Relaxed structures: CaSn0.75Ge0.25O3/Ca0.5Pb0.5Sn0.75Ge0.25O3 on SrTiO3(001)

Each layer is strained to the substrate's lattice, and an alloy is one ordered cell. In a superlattice, the layers' middles were held while the interfaces relaxed.

Bulk Ca0.5Pb0.5Sn0.75Ge0.25O3, strained in its (001) plane, started from a⁻a⁻c⁻ tilts (Ca0.5Pb0.5Sn0.75Ge0.25O3), relaxed in r2SCAN:
{"group": "P-1", "cell": {"a": 5.524, "b": 5.524, "c": 8.036, "alpha": 90.31, "beta": 90.34, "gamma": 90.0}, "sites": [["Ca", "2i", 0.0353, 0.4961, 0.2627], ["Ge", "1h", 0.5, 0.5, 0.5], ["O", "2i", 0.012, 0.9214, 0.252], ["O", "2i", 0.192, 0.6905, 0.9569], ["O", "2i", 0.2213, 0.7001, 0.5379], ["O", "2i", 0.2831, 0.237, 0.4688], ["O", "2i", 0.3, 0.2006, 0.0305], ["O", "2i", 0.469, 0.5571, 0.2624], ["Pb", "2i", 0.484, 0.995, 0.7428], ["Sn", "1a", 0, 0, 0], ["Sn", "1b", 0, 0, 0.5], ["Sn", "1e", 0.5, 0.5, 0]]}

A superlattice of the two layers (18 Ca, 6 Ge, 72 O, 6 Pb and 18 Sn atoms), relaxed in r2SCAN:
120
Lattice="5.524 0 0 0 5.524 0 0.156 0.3008 47.4356" pbc="T T T"
Sn 5.511 0.015 0.011
O 4.44 3.832 0.254
O 3.777 1.027 0.376
O 0.459 5.474 2.024
Pb 5.499 2.697 2.056
O 2.453 2.932 2.109
Ca 2.797 5.322 2.136
O 3.889 1.239 3.72
O 4.244 3.977 3.754
Sn 0.027 0.027 4.018
Ge 2.784 2.778 4.016
O 1.339 1.581 4.286
O 1.687 4.326 4.318
Ca 2.773 0.23 5.929
O 3.114 2.63 5.928
O 5.122 0.092 6.01
Pb 0.059 2.888 5.97
O 1.751 4.509 7.69
O 1.149 1.703 7.792
Sn 2.804 2.809 8.036
Sn 0.042 5.571 8.036
O 4.46 3.915 8.28
O 3.858 1.109 8.383
Pb 5.55 2.733 10.102
O 2.5 2.994 10.144
Ca 2.837 5.389 10.147
O 0.487 5.516 10.061
O 3.928 1.291 11.75
O 4.278 4.029 11.804
Ge 2.826 2.833 12.054
Sn 0.064 5.595 12.054
O 1.373 1.637 12.305
O 1.723 4.375 12.358
O 5.164 0.149 14.047
Ca 2.815 0.276 13.961
O 3.151 2.672 13.964
Pb 0.101 2.932 14.006
O 1.792 4.555 15.721
O 1.191 1.749 15.818
Sn 2.845 2.856 16.065
Sn 0.084 5.618 16.065
O 4.497 3.965 16.313
O 3.9 1.157 16.406
Pb 0.063 2.776 18.125
O 0.531 5.572 18.083
O 2.531 3.032 18.166
Ca 2.876 5.435 18.161
O 3.963 1.339 19.767
O 4.305 4.086 19.797
Ge 2.864 2.887 20.07
Sn 0.097 5.638 20.069
O 1.406 1.683 20.335
O 1.755 4.421 20.369
Ca 2.848 0.345 21.946
O 3.197 2.732 21.97
Pb 0.148 2.97 22.023
O 5.181 0.184 22.057
O 1.867 4.634 23.697
O 1.211 1.827 23.814
Sn 2.887 2.914 24.079
Sn 0.135 5.649 24.062
O 3.988 1.253 24.433
O 4.56 4.006 24.465
O 0.646 0.304 26.029
Ca 5.609 2.669 26.079
O 2.393 3.09 26.118
Ca 2.94 5.431 26.073
O 3.985 1.384 27.585
O 4.441 4.039 27.591
Ge 2.896 2.938 27.96
Sn 0.128 5.688 27.96
O 1.343 1.819 28.315
O 1.801 4.478 28.336
Ca 2.839 0.455 29.833
O 3.401 2.782 29.801
Ca 0.183 3.179 29.832
O 5.119 5.524 29.89
O 1.207 1.878 31.442
O 1.825 4.638 31.461
Sn 2.894 2.957 31.844
Sn 0.132 5.719 31.844
O 3.962 1.277 32.227
O 4.581 4.037 32.246
O 0.665 0.39 33.806
Ca 5.607 2.735 33.859
O 2.391 3.129 33.895
Ca 2.949 5.462 33.862
O 3.991 1.436 35.371
O 4.447 4.096 35.372
Ge 2.9 2.984 35.742
Sn 0.138 5.746 35.742
O 1.353 1.871 36.112
O 1.808 4.531 36.112
Ca 2.85 0.505 37.622
O 3.409 2.838 37.589
Ca 0.193 3.233 37.625
O 5.135 5.578 37.678
O 1.217 1.931 39.238
O 1.835 4.691 39.256
Sn 2.904 3.01 39.64
Sn 0.142 5.773 39.64
O 3.972 1.329 40.021
O 4.59 4.091 40.045
O 0.676 0.442 41.601
Ca 5.615 2.79 41.659
O 2.4 3.184 41.69
Ca 2.96 5.513 41.658
O 3.998 1.488 43.16
O 4.456 4.148 43.182
Sn 0.148 0.279 43.536
Ge 2.903 3.029 43.537
O 1.359 1.928 43.906
O 1.816 4.583 43.911
Ca 2.861 0.535 45.429
O 3.405 2.876 45.383
Ca 0.192 3.297 45.423
O 5.158 5.663 45.472
O 1.241 1.959 47.044
O 1.815 4.712 47.074
Sn 2.915 3.051 47.428
